Relaxed crystal structures

MoIn15As16 (Fmm2), relaxed in r2SCAN+rVV10:
{"group": "Fmm2", "cell": {"a": 17.136, "b": 17.264, "c": 12.1}, "sites": [["Mo", "4a", 0, 0, 0], ["In", "4a", 0, 0, 0.4941], ["In", "8b", 0.25, 0.25, 0.4948], ["In", "8c", 0, 0.2484, 0.4945], ["In", "8d", 0.2489, 0, 0.9944], ["In", "16e", 0.1242, 0.1241, 0.7472], ["In", "16e", 0.1244, 0.1247, 0.2423], ["As", "8c", 0, 0.1222, 0.1111], ["As", "8c", 0, 0.1241, 0.62], ["As", "8d", 0.1171, 0, 0.8776], ["As", "8d", 0.1256, 0, 0.3678], ["As", "16e", 0.1248, 0.2494, 0.3685], ["As", "16e", 0.2491, 0.1246, 0.6196]]}

TaIn15As16 (I-43m), relaxed in r2SCAN+rVV10:
{"group": "I-43m", "cell": {"a": 12.147}, "sites": [["Ta", "2a", 0, 0, 0], ["In", "6b", 0, 0.5, 0.5], ["In", "24g", 0.2494, 0.2494, 0.0002], ["As", "8c", 0.1204, 0.1204, 0.1204], ["As", "24g", 0.1253, 0.1253, 0.625]]}

RuIn15As16 (I-43m), relaxed in r2SCAN+rVV10:
{"group": "I-43m", "cell": {"a": 12.101}, "sites": [["Ru", "2a", 0, 0, 0], ["In", "6b", 0, 0.5, 0.5], ["In", "24g", 0.247, 0.247, 0], ["As", "8c", 0.1135, 0.1135, 0.1135], ["As", "24g", 0.1264, 0.1264, 0.6247]]}

NbIn15As16 (I-43m), relaxed in r2SCAN+rVV10:
{"group": "I-43m", "cell": {"a": 12.149}, "sites": [["Nb", "2a", 0, 0, 0], ["In", "6b", 0, 0.5, 0.5], ["In", "24g", 0.2496, 0.2496, 0.0005], ["As", "8c", 0.1215, 0.1215, 0.1215], ["As", "24g", 0.1252, 0.1252, 0.6251]]}

PdIn15As16 (I-42m), relaxed in r2SCAN+rVV10:
{"group": "I-42m", "cell": {"a": 12.186, "c": 11.935}, "sites": [["Pd", "2a", 0, 0, 0], ["In", "2b", 0, 0, 0.5], ["In", "4c", 0, 0.5, 0], ["In", "8i", 0.2468, 0.2468, 0.4986], ["In", "16j", 0.0014, 0.2467, 0.7584], ["As", "8i", 0.1201, 0.1201, 0.8921], ["As", "8i", 0.1228, 0.1228, 0.3699], ["As", "16j", 0.1234, 0.3718, 0.6262]]}

AuIn15As16 (I-43m), relaxed in r2SCAN+rVV10:
{"group": "I-43m", "cell": {"a": 12.128}, "sites": [["Au", "2a", 0, 0, 0], ["In", "6b", 0, 0.5, 0.5], ["In", "24g", 0.2482, 0.2482, 0.0018], ["As", "8c", 0.1197, 0.1197, 0.1197], ["As", "24g", 0.1251, 0.1251, 0.6259]]}

AgIn15As16 (I-43m), relaxed in r2SCAN+rVV10:
{"group": "I-43m", "cell": {"a": 12.133}, "sites": [["Ag", "2a", 0, 0, 0], ["In", "6b", 0, 0.5, 0.5], ["In", "24g", 0.2485, 0.2485, 0.0023], ["As", "8c", 0.121, 0.121, 0.121], ["As", "24g", 0.1248, 0.1248, 0.6261]]}
